Relaxed structures from a DFT study of acetylacetone (enol) adsorbed on bare rutile SnO2(110)

They can include metastable forms and reference structures, such as a clean host or a free molecule. Learned potentials proposed many of the starting structures, and made any amorphous part.

A slab (C5H8O98Sn48), relaxed in r2SCAN+rVV10 with the first 72 atoms held:
159
Lattice="11.7086 0 0 4.0184 10.9974 0 0 0 34" pbc="T T F"
O 7.163 0.916 5
O 9.784 2.749 5
O 12.405 4.582 5
O 3.318 6.415 5
O 5.939 8.248 5
O 8.56 10.081 5
Sn 5.852 0 6.164
Sn 8.473 1.833 6.164
Sn 11.095 3.666 6.164
Sn 13.716 5.498 6.164
Sn 4.628 7.331 6.164
Sn 7.25 9.164 6.164
O 9.682 0.104 6.285
O 4.644 1.728 6.286
O 12.303 1.937 6.285
O 7.265 3.561 6.286
O 3.216 3.77 6.285
O 9.886 5.394 6.286
O 5.837 5.603 6.285
O 12.507 7.226 6.286
O 8.458 7.436 6.285
O 3.42 9.059 6.286
O 11.079 9.269 6.285
O 6.041 10.892 6.286
Sn 11.706 0 6.57
Sn 2.619 1.833 6.57
Sn 5.24 3.666 6.57
Sn 7.861 5.498 6.57
Sn 10.482 7.331 6.57
Sn 13.104 9.164 6.57
O 7.163 0.916 7.616
O 9.784 2.749 7.616
O 12.405 4.582 7.616
O 3.318 6.415 7.616
O 5.939 8.248 7.616
O 8.56 10.08 7.616
O 11.706 0 8.556
O 2.619 1.833 8.556
O 5.24 3.666 8.556
O 7.861 5.499 8.556
O 10.482 7.332 8.556
O 13.103 9.165 8.556
Sn 7.163 0.916 9.634
Sn 9.784 2.749 9.634
Sn 12.405 4.582 9.634
Sn 3.317 6.415 9.634
Sn 5.939 8.248 9.634
Sn 8.56 10.081 9.634
O 9.226 0.756 9.745
O 5.099 1.077 9.744
O 11.848 2.589 9.745
O 7.72 2.91 9.744
O 2.76 4.421 9.745
O 10.341 4.743 9.744
O 5.381 6.254 9.745
O 12.962 6.576 9.744
O 8.002 8.087 9.745
O 3.875 8.409 9.744
O 10.623 9.92 9.745
O 6.496 10.242 9.744
Sn 1.308 0.916 9.898
Sn 3.929 2.749 9.898
Sn 6.551 4.582 9.898
Sn 9.172 6.415 9.898
Sn 11.793 8.248 9.898
Sn 14.414 10.081 9.898
O 11.706 0 11.166
O 2.619 1.833 11.166
O 5.24 3.666 11.166
O 7.861 5.498 11.166
O 10.482 7.331 11.166
O 13.104 9.164 11.166
O 7.173 0.919 11.736
O 9.771 2.735 11.729
O 12.4 4.577 11.715
O 3.318 6.415 11.716
O 5.938 8.247 11.714
O 8.574 10.088 11.718
Sn 5.864 0.008 13.009
Sn 8.469 1.828 13.045
Sn 11.085 3.659 12.985
Sn 13.714 5.495 12.975
Sn 4.63 7.33 12.982
Sn 7.254 9.166 12.969
O 4.68 1.675 13.143
O 12.267 1.99 13.145
O 3.174 3.826 13.136
O 9.924 5.34 13.136
O 5.797 5.661 13.138
O 12.546 7.166 13.132
O 8.419 7.493 13.135
O 3.462 9.001 13.133
O 6.083 10.836 13.13
O 9.647 0.153 13.161
Sn 2.62 1.832 13.245
O 7.301 3.509 13.157
Sn 5.239 3.665 13.25
Sn 7.862 5.499 13.248
Sn 10.482 7.329 13.244
Sn 13.105 9.159 13.241
O 11.043 9.319 13.152
Sn 4.02 10.995 13.24
O 9.802 2.768 14.346
O 12.41 4.585 14.318
O 3.315 6.416 14.324
O 5.939 8.251 14.322
O 8.546 10.074 14.315
O 7.145 0.911 14.378
O 2.618 1.833 15.267
O 5.211 3.69 15.267
O 7.852 5.531 15.266
O 10.486 7.314 15.265
O 13.13 9.111 15.258
O 4.057 10.963 15.256
Sn 12.411 4.588 16.295
Sn 3.323 6.412 16.303
Sn 5.938 8.243 16.302
Sn 8.551 10.077 16.291
O 9.216 0.797 16.442
Sn 7.158 0.908 16.417
Sn 9.793 2.754 16.352
O 7.76 2.872 16.509
O 5.105 1.007 16.575
O 11.829 2.653 16.599
O 2.723 4.478 16.611
O 10.399 4.705 16.59
O 5.343 6.31 16.609
O 13.009 6.525 16.621
O 7.959 8.14 16.61
O 3.911 8.354 16.622
O 10.563 9.944 16.556
O 6.527 10.179 16.616
Sn 1.313 0.916 16.688
Sn 3.932 2.74 16.72
Sn 6.557 4.573 16.692
Sn 9.175 6.411 16.72
Sn 11.788 8.246 16.681
Sn 14.411 10.091 16.666
O 11.677 0.032 17.869
O 2.595 1.843 17.892
O 5.258 3.65 17.88
O 7.868 5.478 17.883
O 10.483 7.353 17.89
O 13.069 9.225 17.865
O 7.401 1.041 18.593
H 8.454 2.257 18.593
O 9.411 2.561 18.726
H 11.943 2.327 19.249
H 10.634 9.611 19.177
C 7.957 0.251 19.446
C 9.957 1.665 19.573
C 9.235 0.567 19.965
C 11.2 10.1 19.97
C 11.291 2.036 20.074
H 11.838 9.369 20.459
H 11.751 1.21 20.607
H 11.189 2.9 20.738
H 10.481 10.498 20.695
H 13.709 10.882 20.666

A slab (C5H8O98Sn48), relaxed in r2SCAN+rVV10 with the first 72 atoms held:
159
Lattice="11.7086 0 0 4.0184 10.9974 0 0 0 34" pbc="T T F"
O 7.163 0.916 5
O 9.784 2.749 5
O 12.405 4.582 5
O 3.318 6.415 5
O 5.939 8.248 5
O 8.56 10.081 5
Sn 5.852 0 6.164
Sn 8.473 1.833 6.164
Sn 11.095 3.666 6.164
Sn 13.716 5.498 6.164
Sn 4.628 7.331 6.164
Sn 7.25 9.164 6.164
O 9.682 0.104 6.285
O 4.644 1.728 6.286
O 12.303 1.937 6.285
O 7.265 3.561 6.286
O 3.216 3.77 6.285
O 9.886 5.394 6.286
O 5.837 5.603 6.285
O 12.507 7.226 6.286
O 8.458 7.436 6.285
O 3.42 9.059 6.286
O 11.079 9.269 6.285
O 6.041 10.892 6.286
Sn 11.706 0 6.57
Sn 2.619 1.833 6.57
Sn 5.24 3.666 6.57
Sn 7.861 5.498 6.57
Sn 10.482 7.331 6.57
Sn 13.104 9.164 6.57
O 7.163 0.916 7.616
O 9.784 2.749 7.616
O 12.405 4.582 7.616
O 3.318 6.415 7.616
O 5.939 8.248 7.616
O 8.56 10.08 7.616
O 11.706 0 8.556
O 2.619 1.833 8.556
O 5.24 3.666 8.556
O 7.861 5.499 8.556
O 10.482 7.332 8.556
O 13.103 9.165 8.556
Sn 7.163 0.916 9.634
Sn 9.784 2.749 9.634
Sn 12.405 4.582 9.634
Sn 3.317 6.415 9.634
Sn 5.939 8.248 9.634
Sn 8.56 10.081 9.634
O 9.226 0.756 9.745
O 5.099 1.077 9.744
O 11.848 2.589 9.745
O 7.72 2.91 9.744
O 2.76 4.421 9.745
O 10.341 4.743 9.744
O 5.381 6.254 9.745
O 12.962 6.576 9.744
O 8.002 8.087 9.745
O 3.875 8.409 9.744
O 10.623 9.92 9.745
O 6.496 10.242 9.744
Sn 1.308 0.916 9.898
Sn 3.929 2.749 9.898
Sn 6.551 4.582 9.898
Sn 9.172 6.415 9.898
Sn 11.793 8.248 9.898
Sn 14.414 10.081 9.898
O 11.706 0 11.166
O 2.619 1.833 11.166
O 5.24 3.666 11.166
O 7.861 5.498 11.166
O 10.482 7.331 11.166
O 13.104 9.164 11.166
O 7.196 0.914 11.719
O 12.392 4.548 11.739
O 3.308 6.408 11.72
O 5.936 8.25 11.719
O 8.553 10.08 11.715
O 9.813 2.745 11.751
Sn 5.86 0 12.962
Sn 8.494 1.844 13.024
Sn 13.702 5.488 12.997
Sn 4.625 7.322 12.978
Sn 7.251 9.159 12.988
O 4.694 1.671 13.09
O 7.303 3.51 13.135
Sn 11.094 3.659 13.101
O 3.19 3.825 13.149
O 5.795 5.657 13.138
O 12.541 7.173 13.112
O 8.417 7.493 13.139
O 3.461 9.001 13.133
O 11.038 9.324 13.132
O 9.653 0.143 13.187
Sn 2.639 1.834 13.214
O 12.278 1.967 13.196
Sn 5.249 3.661 13.248
O 9.917 5.342 13.159
Sn 7.861 5.495 13.248
Sn 10.484 7.326 13.246
Sn 13.099 9.15 13.228
O 6.078 10.831 13.153
Sn 4.017 10.983 13.236
O 7.126 0.919 14.309
O 3.32 6.443 14.331
O 5.93 8.252 14.33
O 8.552 10.09 14.328
O 9.748 2.732 14.403
O 12.433 4.634 14.361
O 2.776 1.767 15.218
O 13.107 9.075 15.244
O 5.273 3.639 15.271
O 7.808 5.543 15.266
O 10.464 7.381 15.261
O 4.062 10.867 15.297
O 11.911 2.594 16.158
Sn 7.136 0.914 16.285
Sn 3.315 6.428 16.314
Sn 5.948 8.23 16.308
Sn 8.556 10.071 16.31
Sn 12.425 4.548 16.408
O 10.388 4.706 16.393
O 9.142 0.714 16.452
Sn 1.365 0.966 16.492
Sn 9.84 2.7 16.479
O 2.773 4.481 16.547
O 7.743 2.81 16.614
O 5.338 6.31 16.618
O 13.024 6.522 16.625
O 7.96 8.143 16.622
O 10.58 9.961 16.596
Sn 14.343 10.051 16.611
O 6.502 10.19 16.643
O 5.116 1.004 16.662
Sn 3.96 2.776 16.718
Sn 6.578 4.554 16.715
Sn 9.197 6.376 16.665
Sn 11.782 8.215 16.724
O 3.931 8.394 16.69
O 11.565 0.331 17.832
O 2.545 1.873 17.82
O 5.254 3.674 17.907
O 7.913 5.454 17.879
O 10.474 7.294 17.886
O 13.108 9.169 17.876
O 12.113 4.199 18.517
C 10.406 2.486 18.639
C 11.226 1.167 19.003
C 11.047 3.758 19.025
H 1.385 1.824 19.086
H 9.455 2.422 19.169
H 9.432 0.033 19.438
H 9.379 4.852 19.644
O 0.683 1.452 19.677
C 10.371 0.311 19.916
C 10.37 4.593 20.045
H 10.927 5.505 20.241
H 14.94 10.401 20.16
H 10.168 0.862 20.834
H 10.2 4.016 20.957

A slab (C5H8O98Sn48), relaxed in r2SCAN+rVV10 with the first 72 atoms held:
159
Lattice="11.7086 0 0 4.0184 10.9974 0 0 0 34" pbc="T T F"
O 7.163 0.916 5
O 9.784 2.749 5
O 12.405 4.582 5
O 3.318 6.415 5
O 5.939 8.248 5
O 8.56 10.081 5
Sn 5.852 0 6.164
Sn 8.473 1.833 6.164
Sn 11.095 3.666 6.164
Sn 13.716 5.498 6.164
Sn 4.628 7.331 6.164
Sn 7.25 9.164 6.164
O 9.682 0.104 6.285
O 4.644 1.728 6.286
O 12.303 1.937 6.285
O 7.265 3.561 6.286
O 3.216 3.77 6.285
O 9.886 5.394 6.286
O 5.837 5.603 6.285
O 12.507 7.226 6.286
O 8.458 7.436 6.285
O 3.42 9.059 6.286
O 11.079 9.269 6.285
O 6.041 10.892 6.286
Sn 11.706 0 6.57
Sn 2.619 1.833 6.57
Sn 5.24 3.666 6.57
Sn 7.861 5.498 6.57
Sn 10.482 7.331 6.57
Sn 13.104 9.164 6.57
O 7.163 0.916 7.616
O 9.784 2.749 7.616
O 12.405 4.582 7.616
O 3.318 6.415 7.616
O 5.939 8.248 7.616
O 8.56 10.08 7.616
O 11.706 0 8.556
O 2.619 1.833 8.556
O 5.24 3.666 8.556
O 7.861 5.499 8.556
O 10.482 7.332 8.556
O 13.103 9.165 8.556
Sn 7.163 0.916 9.634
Sn 9.784 2.749 9.634
Sn 12.405 4.582 9.634
Sn 3.317 6.415 9.634
Sn 5.939 8.248 9.634
Sn 8.56 10.081 9.634
O 9.226 0.756 9.745
O 5.099 1.077 9.744
O 11.848 2.589 9.745
O 7.72 2.91 9.744
O 2.76 4.421 9.745
O 10.341 4.743 9.744
O 5.381 6.254 9.745
O 12.962 6.576 9.744
O 8.002 8.087 9.745
O 3.875 8.409 9.744
O 10.623 9.92 9.745
O 6.496 10.242 9.744
Sn 1.308 0.916 9.898
Sn 3.929 2.749 9.898
Sn 6.551 4.582 9.898
Sn 9.172 6.415 9.898
Sn 11.793 8.248 9.898
Sn 14.414 10.081 9.898
O 11.706 0 11.166
O 2.619 1.833 11.166
O 5.24 3.666 11.166
O 7.861 5.498 11.166
O 10.482 7.331 11.166
O 13.104 9.164 11.166
O 7.162 0.916 11.716
O 9.791 2.752 11.715
O 12.422 4.59 11.729
O 3.311 6.406 11.736
O 5.927 8.237 11.718
O 8.56 10.081 11.714
Sn 8.477 1.834 12.975
Sn 11.103 3.672 12.985
Sn 2.013 5.502 13.045
Sn 4.616 7.323 13.009
Sn 7.245 9.161 12.969
Sn 9.871 10.996 12.982
O 9.643 0.163 13.135
O 4.684 1.669 13.133
O 12.265 1.99 13.145
O 7.308 3.504 13.132
O 9.923 5.34 13.136
O 8.417 7.492 13.135
O 3.457 9.008 13.144
O 11.038 9.326 13.138
O 6.079 10.834 13.13
Sn 2.619 1.829 13.24
Sn 5.244 3.663 13.241
O 3.181 3.82 13.161
Sn 7.863 5.499 13.244
O 5.801 5.655 13.152
O 12.543 7.175 13.156
Sn 10.481 7.331 13.248
Sn 15.724 10.996 13.246
Sn 13.104 9.165 13.25
O 7.162 0.919 14.325
O 9.778 2.746 14.318
O 12.381 4.573 14.346
O 5.95 8.259 14.316
O 8.556 10.082 14.322
O 3.328 6.431 14.378
O 11.706 0.001 15.267
O 2.636 1.783 15.256
O 5.281 3.623 15.258
O 7.876 5.489 15.265
O 10.455 7.351 15.266
O 13.09 9.2 15.267
Sn 7.163 0.911 16.304
Sn 9.776 2.746 16.295
Sn 5.945 8.255 16.291
Sn 8.564 10.082 16.302
O 2.725 4.447 16.442
Sn 12.396 4.576 16.352
Sn 3.326 6.418 16.418
O 12.983 6.526 16.511
O 9.185 0.81 16.611
O 5.138 1.025 16.623
O 11.793 2.629 16.598
O 7.75 2.849 16.623
O 10.356 4.676 16.591
O 5.379 6.32 16.556
O 7.968 8.147 16.61
O 3.938 8.38 16.576
O 10.584 9.976 16.608
O 6.543 10.192 16.617
Sn 1.307 0.913 16.688
Sn 3.92 2.757 16.667
Sn 6.554 4.587 16.68
Sn 9.173 6.411 16.72
Sn 11.799 8.24 16.692
Sn 14.422 10.076 16.72
O 11.704 0.028 17.893
O 2.598 1.872 17.869
O 5.194 3.722 17.865
O 7.839 5.507 17.889
O 10.498 7.32 17.883
O 13.112 9.143 17.88
H 13.317 5.666 18.593
O 3.121 6.239 18.594
O 12.709 4.869 18.729
H 5.672 6.14 19.178
H 12.071 2.406 19.256
C 3.672 5.448 19.447
C 1.659 4.051 19.576
C 2.938 4.354 19.965
C 5.016 5.783 19.972
C 12.564 2.925 20.08
H 5.48 4.935 20.467
H 1.475 2.214 20.617
H 11.784 3.317 20.74
H 3.423 3.694 20.668
H 4.89 6.601 20.692

A slab (C5H8O98Sn48), relaxed in r2SCAN+rVV10 with the first 72 atoms held:
159
Lattice="11.7086 0 0 4.0184 10.9974 0 0 0 34" pbc="T T F"
O 7.163 0.916 5
O 9.784 2.749 5
O 12.405 4.582 5
O 3.318 6.415 5
O 5.939 8.248 5
O 8.56 10.081 5
Sn 5.852 0 6.164
Sn 8.473 1.833 6.164
Sn 11.095 3.666 6.164
Sn 13.716 5.498 6.164
Sn 4.628 7.331 6.164
Sn 7.25 9.164 6.164
O 9.682 0.104 6.285
O 4.644 1.728 6.286
O 12.303 1.937 6.285
O 7.265 3.561 6.286
O 3.216 3.77 6.285
O 9.886 5.394 6.286
O 5.837 5.603 6.285
O 12.507 7.226 6.286
O 8.458 7.436 6.285
O 3.42 9.059 6.286
O 11.079 9.269 6.285
O 6.041 10.892 6.286
Sn 11.706 0 6.57
Sn 2.619 1.833 6.57
Sn 5.24 3.666 6.57
Sn 7.861 5.498 6.57
Sn 10.482 7.331 6.57
Sn 13.104 9.164 6.57
O 7.163 0.916 7.616
O 9.784 2.749 7.616
O 12.405 4.582 7.616
O 3.318 6.415 7.616
O 5.939 8.248 7.616
O 8.56 10.08 7.616
O 11.706 0 8.556
O 2.619 1.833 8.556
O 5.24 3.666 8.556
O 7.861 5.499 8.556
O 10.482 7.332 8.556
O 13.103 9.165 8.556
Sn 7.163 0.916 9.634
Sn 9.784 2.749 9.634
Sn 12.405 4.582 9.634
Sn 3.317 6.415 9.634
Sn 5.939 8.248 9.634
Sn 8.56 10.081 9.634
O 9.226 0.756 9.745
O 5.099 1.077 9.744
O 11.848 2.589 9.745
O 7.72 2.91 9.744
O 2.76 4.421 9.745
O 10.341 4.743 9.744
O 5.381 6.254 9.745
O 12.962 6.576 9.744
O 8.002 8.087 9.745
O 3.875 8.409 9.744
O 10.623 9.92 9.745
O 6.496 10.242 9.744
Sn 1.308 0.916 9.898
Sn 3.929 2.749 9.898
Sn 6.551 4.582 9.898
Sn 9.172 6.415 9.898
Sn 11.793 8.248 9.898
Sn 14.414 10.081 9.898
O 11.706 0 11.166
O 2.619 1.833 11.166
O 5.24 3.666 11.166
O 7.861 5.498 11.166
O 10.482 7.331 11.166
O 13.104 9.164 11.166
O 7.172 0.94 11.719
O 9.796 2.773 11.743
O 12.378 4.579 11.745
O 3.306 6.398 11.72
O 5.943 8.242 11.715
O 8.562 10.074 11.716
Sn 5.858 0.005 12.969
Sn 8.492 1.846 13.012
Sn 13.696 5.486 13.018
Sn 4.619 7.329 12.967
Sn 7.248 9.166 12.983
O 9.646 0.156 13.141
O 4.681 1.669 13.124
Sn 11.095 3.668 13.089
O 3.176 3.818 13.133
O 5.8 5.659 13.146
O 12.547 7.18 13.139
O 3.458 9.001 13.128
O 11.044 9.334 13.11
O 6.082 10.832 13.129
Sn 2.617 1.831 13.247
O 12.269 1.984 13.16
O 7.299 3.52 13.173
Sn 5.231 3.662 13.221
O 9.908 5.353 13.191
Sn 7.856 5.503 13.245
Sn 10.489 7.342 13.224
O 8.413 7.491 13.15
Sn 13.105 9.168 13.246
Sn 15.724 10.995 13.244
O 7.148 0.908 14.314
O 3.342 6.418 14.318
O 5.937 8.244 14.321
O 8.564 10.075 14.328
O 9.762 2.728 14.383
O 12.43 4.597 14.391
O 5.2 3.655 15.234
O 10.477 7.442 15.23
O 2.659 1.782 15.263
O 7.793 5.565 15.307
O 13.102 9.178 15.266
O 4.048 10.932 15.259
Sn 7.152 0.921 16.291
O 10.335 4.739 16.346
Sn 3.321 6.413 16.297
Sn 5.931 8.262 16.297
Sn 8.565 10.071 16.309
O 11.824 2.623 16.424
Sn 9.79 2.756 16.439
O 7.709 2.873 16.512
Sn 12.39 4.595 16.458
O 13.022 6.564 16.526
O 9.15 0.791 16.563
O 5.128 1.021 16.609
O 2.762 4.49 16.556
Sn 6.492 4.538 16.602
O 5.375 6.31 16.635
Sn 9.241 6.443 16.571
O 7.957 8.111 16.624
O 3.919 8.345 16.616
O 10.579 9.977 16.628
O 6.546 10.183 16.63
Sn 1.288 0.936 16.684
Sn 3.905 2.745 16.7
Sn 11.822 8.259 16.725
Sn 14.406 10.091 16.687
O 10.476 7.309 17.846
O 11.682 0.028 17.869
O 2.584 1.859 17.883
O 5.243 3.671 17.866
O 7.902 5.453 17.897
O 13.115 9.19 17.901
O 9.777 3.004 18.502
O 12.248 4.567 18.513
H 8.345 4.85 18.514
H 9.411 0.494 19.333
C 10.43 2.354 19.42
C 12.546 3.722 19.431
H 2.93 4.098 19.434
C 11.71 2.677 19.853
C 9.678 1.247 20.08
C 2.12 3.971 20.154
H 8.744 1.646 20.485
H 12.107 2.055 20.643
H 2.021 4.911 20.706
H 2.374 3.17 20.844
H 10.247 0.765 20.87

A slab (C5H8O98Sn48), relaxed in r2SCAN+rVV10 with the first 72 atoms held:
159
Lattice="11.7086 0 0 4.0184 10.9974 0 0 0 34" pbc="T T F"
O 7.163 0.916 5
O 9.784 2.749 5
O 12.405 4.582 5
O 3.318 6.415 5
O 5.939 8.248 5
O 8.56 10.081 5
Sn 5.852 0 6.164
Sn 8.473 1.833 6.164
Sn 11.095 3.666 6.164
Sn 13.716 5.498 6.164
Sn 4.628 7.331 6.164
Sn 7.25 9.164 6.164
O 9.682 0.104 6.285
O 4.644 1.728 6.286
O 12.303 1.937 6.285
O 7.265 3.561 6.286
O 3.216 3.77 6.285
O 9.886 5.394 6.286
O 5.837 5.603 6.285
O 12.507 7.226 6.286
O 8.458 7.436 6.285
O 3.42 9.059 6.286
O 11.079 9.269 6.285
O 6.041 10.892 6.286
Sn 11.706 0 6.57
Sn 2.619 1.833 6.57
Sn 5.24 3.666 6.57
Sn 7.861 5.498 6.57
Sn 10.482 7.331 6.57
Sn 13.104 9.164 6.57
O 7.163 0.916 7.616
O 9.784 2.749 7.616
O 12.405 4.582 7.616
O 3.318 6.415 7.616
O 5.939 8.248 7.616
O 8.56 10.08 7.616
O 11.706 0 8.556
O 2.619 1.833 8.556
O 5.24 3.666 8.556
O 7.861 5.499 8.556
O 10.482 7.332 8.556
O 13.103 9.165 8.556
Sn 7.163 0.916 9.634
Sn 9.784 2.749 9.634
Sn 12.405 4.582 9.634
Sn 3.317 6.415 9.634
Sn 5.939 8.248 9.634
Sn 8.56 10.081 9.634
O 9.226 0.756 9.745
O 5.099 1.077 9.744
O 11.848 2.589 9.745
O 7.72 2.91 9.744
O 2.76 4.421 9.745
O 10.341 4.743 9.744
O 5.381 6.254 9.745
O 12.962 6.576 9.744
O 8.002 8.087 9.745
O 3.875 8.409 9.744
O 10.623 9.92 9.745
O 6.496 10.242 9.744
Sn 1.308 0.916 9.898
Sn 3.929 2.749 9.898
Sn 6.551 4.582 9.898
Sn 9.172 6.415 9.898
Sn 11.793 8.248 9.898
Sn 14.414 10.081 9.898
O 11.706 0 11.166
O 2.619 1.833 11.166
O 5.24 3.666 11.166
O 7.861 5.498 11.166
O 10.482 7.331 11.166
O 13.104 9.164 11.166
O 7.137 0.916 11.719
O 9.789 2.745 11.716
O 12.408 4.577 11.715
O 3.337 6.42 11.72
O 5.951 8.272 11.745
O 8.533 10.078 11.743
Sn 8.466 1.829 12.969
Sn 11.093 3.668 12.983
Sn 2.012 5.506 12.967
Sn 4.646 7.345 13.018
Sn 9.851 10.985 13.011
O 9.632 0.16 13.11
O 7.307 3.505 13.124
O 3.175 3.825 13.146
O 9.928 5.335 13.13
O 5.805 5.657 13.133
O 12.549 7.171 13.128
O 3.449 9.006 13.14
Sn 7.247 9.165 13.089
O 11.042 9.32 13.14
O 4.67 1.682 13.173
Sn 2.616 1.84 13.245
O 12.266 1.998 13.15
Sn 5.246 3.673 13.221
Sn 7.864 5.5 13.247
Sn 10.484 7.332 13.244
O 8.425 7.484 13.16
Sn 13.099 9.165 13.246
O 6.071 10.858 13.191
Sn 15.712 10.995 13.225
O 7.175 0.927 14.314
O 9.788 2.743 14.328
O 12.409 4.583 14.321
O 3.306 6.393 14.318
O 5.916 8.23 14.391
O 8.587 10.094 14.383
O 11.603 0.044 15.23
O 5.263 3.7 15.234
O 2.579 1.92 15.307
O 7.895 5.444 15.263
O 10.533 7.28 15.259
O 13.091 9.171 15.266
Sn 7.161 0.928 16.291
Sn 9.791 2.742 16.309
Sn 12.394 4.595 16.297
Sn 3.318 6.411 16.297
O 6.501 10.247 16.345
O 7.977 8.122 16.424
Sn 8.551 10.078 16.439
O 5.136 1.075 16.512
O 3.865 8.349 16.525
Sn 5.931 8.267 16.458
O 9.188 0.817 16.629
Sn 1.257 0.861 16.571
O 11.84 2.64 16.625
Sn 3.99 2.789 16.602
O 7.762 2.864 16.609
O 2.709 4.447 16.636
O 10.378 4.676 16.63
O 5.315 6.277 16.557
O 13.007 6.513 16.616
O 10.616 10.005 16.564
Sn 6.562 4.604 16.7
Sn 9.159 6.441 16.684
Sn 11.785 8.259 16.687
Sn 14.393 10.058 16.725
O 4.039 10.996 17.847
O 2.648 1.778 17.898
O 5.234 3.665 17.866
O 7.847 5.541 17.883
O 10.463 7.364 17.869
O 13.075 9.163 17.901
H 3.062 1.155 18.514
O 6.004 8.389 18.513
O 8.319 10.174 18.501
H 10.803 9.657 19.333
H 5.625 5.984 19.436
C 6.695 7.821 19.431
C 8.706 9.339 19.42
C 7.963 8.248 19.854
C 10.004 9.665 20.08
C 6.021 6.702 20.156
H 9.949 10.678 20.486
H 8.411 7.663 20.645
H 5.171 7.117 20.706
H 6.685 6.19 20.847
H 10.261 8.964 20.87
